Relaxed surfaces of Ni2GaZn2Au3 (P4/nmm)

Miller indices refer to the conventional cell with roughly a = 2.9 Å, c = 26.4 Å. A slab's termination, or an adsorbate's site, needn't be the most stable one. Unless it was free, the lattice is the bulk crystal's, which may come from another functional.

A (001) slab (6 Au, 2 Ga, 4 Ni and 4 Zn atoms), relaxed in r2SCAN:
16
Lattice="2.9284 0 0 0 2.9284 0 0 0 38.5852" pbc="T T F"
Au 2.196 2.196 7.164
Zn 0.732 0.732 8.857
Au 2.196 2.196 10.615
Au 0.732 0.732 12.781
Zn 2.196 2.196 14.5
Ni 0.732 0.732 15.914
Ga 2.196 2.196 17.311
Ni 0.732 0.732 18.586
Ni 2.196 2.196 20
Ga 0.732 0.732 21.274
Ni 2.196 2.196 22.671
Zn 0.732 0.732 24.085
Au 2.196 2.196 25.805
Au 0.732 0.732 27.971
Zn 2.196 2.196 29.728
Au 0.732 0.732 31.422

A (001) slab with H added as an adsorbate (30 Au, 10 Ga, 1 H, 20 Ni and 20 Zn atoms), relaxed in r2SCAN with the first 40 atoms held:
81
Lattice="2.9284 5.8567 0 -5.8567 2.9284 0 0 0 38.5852" pbc="T T F"
Au -3.66 2.196 5.914
Au -0.732 2.196 5.914
Au -3.66 5.125 5.914
Au -0.732 5.125 5.914
Au 2.196 5.125 5.914
Zn -5.125 3.66 7.607
Zn -2.196 3.66 7.607
Zn 0.732 3.66 7.607
Zn -2.196 6.589 7.607
Zn 0.732 6.589 7.607
Au -3.66 2.196 9.365
Au -0.732 2.196 9.365
Au -3.66 5.125 9.365
Au -0.732 5.125 9.365
Au 2.196 5.125 9.365
Au -5.125 3.66 11.531
Au -2.196 3.66 11.531
Au 0.732 3.66 11.531
Au -2.196 6.589 11.531
Au 0.732 6.589 11.531
Zn -3.66 2.196 13.25
Zn -0.732 2.196 13.25
Zn -3.66 5.125 13.25
Zn -0.732 5.125 13.25
Zn 2.196 5.125 13.25
Ni -5.125 3.66 14.664
Ni -2.196 3.66 14.664
Ni 0.732 3.66 14.664
Ni -2.196 6.589 14.664
Ni 0.732 6.589 14.664
Ga -3.66 2.196 16.061
Ga -0.732 2.196 16.061
Ga -3.66 5.125 16.061
Ga -0.732 5.125 16.061
Ga 2.196 5.125 16.061
Ni -5.125 3.66 17.336
Ni -2.196 3.66 17.336
Ni 0.732 3.66 17.336
Ni -2.196 6.589 17.336
Ni 0.732 6.589 17.336
Ni -0.732 5.125 18.749
Ni -3.66 2.197 18.75
Ni -0.733 2.195 18.75
Ni -3.661 5.121 18.751
Ni 2.197 5.129 18.751
Ga -5.125 3.66 20.029
Ga -2.198 3.662 20.022
Ga 0.736 3.659 20.02
Ga -2.2 6.59 20.02
Ga 0.733 6.587 20.022
Ni -3.658 2.193 21.416
Ni -0.735 2.199 21.416
Ni -3.658 5.127 21.438
Ni -0.732 5.125 21.412
Ni 2.194 5.122 21.438
Zn -5.125 3.66 22.837
Zn -2.19 3.656 22.842
Zn 0.714 3.664 22.835
Zn -2.178 6.586 22.835
Zn 0.726 6.593 22.842
Au -3.651 5.134 24.547
Au 2.186 5.116 24.547
Au -3.669 2.194 24.56
Au -0.724 2.198 24.56
Au -0.732 5.125 24.596
Au -2.19 3.641 26.727
Au -5.125 3.66 26.679
Au 0.726 6.608 26.727
Au 0.738 3.672 26.782
Au -2.202 6.577 26.782
Zn -3.684 2.194 28.494
Zn -0.708 2.199 28.494
Zn -3.662 5.1 28.468
Zn -0.732 5.125 28.516
Zn 2.198 5.149 28.468
Au -5.125 3.66 30.169
Au -2.189 3.651 30.173
Au 0.725 6.598 30.173
Au 0.698 3.665 30.284
Au -2.162 6.584 30.284
H -3.66 6.589 31.243

A (001) slab with H added as an adsorbate (30 Au, 10 Ga, 1 H, 20 Ni and 20 Zn atoms), relaxed in r2SCAN with the first 40 atoms held:
81
Lattice="2.9284 5.8567 0 -5.8567 2.9284 0 0 0 38.5852" pbc="T T F"
Au -3.66 2.196 5.914
Au -0.732 2.196 5.914
Au -3.66 5.125 5.914
Au -0.732 5.125 5.914
Au 2.196 5.125 5.914
Zn -5.125 3.66 7.607
Zn -2.196 3.66 7.607
Zn 0.732 3.66 7.607
Zn -2.196 6.589 7.607
Zn 0.732 6.589 7.607
Au -3.66 2.196 9.365
Au -0.732 2.196 9.365
Au -3.66 5.125 9.365
Au -0.732 5.125 9.365
Au 2.196 5.125 9.365
Au -5.125 3.66 11.531
Au -2.196 3.66 11.531
Au 0.732 3.66 11.531
Au -2.196 6.589 11.531
Au 0.732 6.589 11.531
Zn -3.66 2.196 13.25
Zn -0.732 2.196 13.25
Zn -3.66 5.125 13.25
Zn -0.732 5.125 13.25
Zn 2.196 5.125 13.25
Ni -5.125 3.66 14.664
Ni -2.196 3.66 14.664
Ni 0.732 3.66 14.664
Ni -2.196 6.589 14.664
Ni 0.732 6.589 14.664
Ga -3.66 2.196 16.061
Ga -0.732 2.196 16.061
Ga -3.66 5.125 16.061
Ga -0.732 5.125 16.061
Ga 2.196 5.125 16.061
Ni -5.125 3.66 17.336
Ni -2.196 3.66 17.336
Ni 0.732 3.66 17.336
Ni -2.196 6.589 17.336
Ni 0.732 6.589 17.336
Ni -3.66 2.193 18.748
Ni -0.733 2.2 18.748
Ni -3.657 5.125 18.748
Ni 2.193 5.124 18.748
Ni -0.732 5.125 18.756
Ga -5.125 3.66 20.015
Ga -2.197 3.657 20.026
Ga 0.736 3.66 20.026
Ga -2.2 6.59 20.026
Ga 0.733 6.593 20.026
Ni -3.672 2.192 21.423
Ni -0.721 2.2 21.423
Ni -3.657 5.114 21.423
Ni -0.732 5.125 21.423
Ni 2.192 5.136 21.423
Zn -2.198 3.644 22.842
Zn -5.125 3.66 22.832
Zn 0.749 3.659 22.842
Zn -2.213 6.59 22.842
Zn 0.734 6.605 22.842
Au -0.732 5.125 24.522
Au -3.675 2.196 24.58
Au -0.718 2.197 24.58
Au -3.66 5.11 24.58
Au 2.196 5.139 24.58
Au -2.182 3.655 26.716
Au 0.737 3.674 26.716
Au -2.202 6.575 26.716
Au 0.718 6.594 26.716
Au -5.125 3.66 26.823
Zn -3.656 2.189 28.49
Zn -0.737 2.203 28.49
Zn -3.654 5.129 28.49
Zn -0.732 5.125 28.481
Zn 2.189 5.12 28.49
Au -2.18 3.654 30.179
Au 0.739 3.677 30.179
Au -2.203 6.573 30.179
Au 0.716 6.596 30.179
Au -5.125 3.66 30.256
H -5.125 3.66 31.868

A (001) slab with O added as an adsorbate (30 Au, 10 Ga, 20 Ni, 1 O and 20 Zn atoms), relaxed in r2SCAN with the first 40 atoms held:
81
Lattice="2.9284 5.8567 0 -5.8567 2.9284 0 0 0 38.5852" pbc="T T F"
Au -3.66 2.196 5.914
Au -0.732 2.196 5.914
Au -3.66 5.125 5.914
Au -0.732 5.125 5.914
Au 2.196 5.125 5.914
Zn -5.125 3.66 7.607
Zn -2.196 3.66 7.607
Zn 0.732 3.66 7.607
Zn -2.196 6.589 7.607
Zn 0.732 6.589 7.607
Au -3.66 2.196 9.365
Au -0.732 2.196 9.365
Au -3.66 5.125 9.365
Au -0.732 5.125 9.365
Au 2.196 5.125 9.365
Au -5.125 3.66 11.531
Au -2.196 3.66 11.531
Au 0.732 3.66 11.531
Au -2.196 6.589 11.531
Au 0.732 6.589 11.531
Zn -3.66 2.196 13.25
Zn -0.732 2.196 13.25
Zn -3.66 5.125 13.25
Zn -0.732 5.125 13.25
Zn 2.196 5.125 13.25
Ni -5.125 3.66 14.664
Ni -2.196 3.66 14.664
Ni 0.732 3.66 14.664
Ni -2.196 6.589 14.664
Ni 0.732 6.589 14.664
Ga -3.66 2.196 16.061
Ga -0.732 2.196 16.061
Ga -3.66 5.125 16.061
Ga -0.732 5.125 16.061
Ga 2.196 5.125 16.061
Ni -5.125 3.66 17.336
Ni -2.196 3.66 17.336
Ni 0.732 3.66 17.336
Ni -2.196 6.589 17.336
Ni 0.732 6.589 17.336
Ni -3.656 2.194 18.75
Ni -0.731 2.197 18.753
Ni -3.66 5.125 18.751
Ni -0.732 5.124 18.753
Ni 2.193 5.127 18.751
Ga -5.122 3.659 20.019
Ga -2.196 3.659 20.021
Ga 0.734 3.662 20.021
Ga -2.196 6.591 20.019
Ga 0.733 6.589 20.024
Ni -3.662 2.194 21.419
Ni -0.728 2.196 21.423
Ni -3.659 5.125 21.416
Ni -0.733 5.125 21.423
Ni 2.2 5.127 21.419
Zn -5.128 3.657 22.845
Zn -2.2 3.66 22.838
Zn 0.739 3.661 22.838
Zn -2.189 6.592 22.845
Zn 0.733 6.589 22.845
Au -3.659 5.125 24.54
Au -3.658 2.202 24.565
Au -0.739 2.206 24.556
Au -0.721 5.116 24.556
Au 2.197 5.119 24.565
Au -2.175 3.64 26.748
Au -5.134 3.672 26.699
Au 0.717 3.681 26.746
Au -2.181 6.578 26.699
Au 0.735 6.589 26.72
Zn -3.657 5.126 28.371
Zn -3.644 2.21 28.472
Zn -0.684 2.176 28.521
Zn -0.775 5.144 28.52
Zn 2.188 5.113 28.472
O -2.192 8.052 29.753
Au 0.735 6.588 30.157
Au -2.126 3.401 30.345
Au 0.671 3.917 30.341
Au -4.913 4.256 30.481
Au -2.398 5.991 30.482

A (001) slab (30 Au, 10 Ga, 20 Ni and 20 Zn atoms), relaxed in r2SCAN with the first 40 atoms held:
80
Lattice="2.9284 5.8567 0 -5.8567 2.9284 0 0 0 38.5852" pbc="T T F"
Au -3.66 2.196 5.914
Au -0.732 2.196 5.914
Au -3.66 5.125 5.914
Au -0.732 5.125 5.914
Au 2.196 5.125 5.914
Zn -5.125 3.66 7.607
Zn -2.196 3.66 7.607
Zn 0.732 3.66 7.607
Zn -2.196 6.589 7.607
Zn 0.732 6.589 7.607
Au -3.66 2.196 9.365
Au -0.732 2.196 9.365
Au -3.66 5.125 9.365
Au -0.732 5.125 9.365
Au 2.196 5.125 9.365
Au -5.125 3.66 11.531
Au -2.196 3.66 11.531
Au 0.732 3.66 11.531
Au -2.196 6.589 11.531
Au 0.732 6.589 11.531
Zn -3.66 2.196 13.25
Zn -0.732 2.196 13.25
Zn -3.66 5.125 13.25
Zn -0.732 5.125 13.25
Zn 2.196 5.125 13.25
Ni -5.125 3.66 14.664
Ni -2.196 3.66 14.664
Ni 0.732 3.66 14.664
Ni -2.196 6.589 14.664
Ni 0.732 6.589 14.664
Ga -3.66 2.196 16.061
Ga -0.732 2.196 16.061
Ga -3.66 5.125 16.061
Ga -0.732 5.125 16.061
Ga 2.196 5.125 16.061
Ni -5.125 3.66 17.336
Ni -2.196 3.66 17.336
Ni 0.732 3.66 17.336
Ni -2.196 6.589 17.336
Ni 0.732 6.589 17.336
Ni -3.66 2.196 18.751
Ni -0.732 2.196 18.75
Ni -3.66 5.125 18.751
Ni -0.732 5.125 18.75
Ni 2.196 5.125 18.751
Ga -5.124 3.66 20.024
Ga -2.196 3.66 20.024
Ga 0.732 3.661 20.024
Ga -2.196 6.589 20.024
Ga 0.732 6.589 20.023
Ni -3.66 2.196 21.425
Ni -0.732 2.195 21.423
Ni -3.66 5.124 21.425
Ni -0.732 5.125 21.423
Ni 2.196 5.125 21.425
Zn -5.125 3.662 22.835
Zn -2.194 3.66 22.835
Zn 0.731 3.66 22.835
Zn -2.195 6.587 22.835
Zn 0.733 6.589 22.836
Au -3.66 2.197 24.559
Au -0.732 2.196 24.565
Au -3.659 5.124 24.56
Au -0.731 5.124 24.565
Au 2.197 5.124 24.559
Au -5.122 3.665 26.724
Au -2.195 3.658 26.732
Au 0.736 3.663 26.732
Au -2.194 6.583 26.724
Au 0.734 6.588 26.728
Zn -3.662 2.196 28.474
Zn -0.729 2.195 28.481
Zn -3.658 5.124 28.485
Zn -0.73 5.126 28.481
Zn 2.203 5.124 28.473
Au -5.127 3.652 30.171
Au -2.195 3.663 30.166
Au 0.736 3.658 30.166
Au -2.189 6.597 30.172
Au 0.736 6.588 30.167
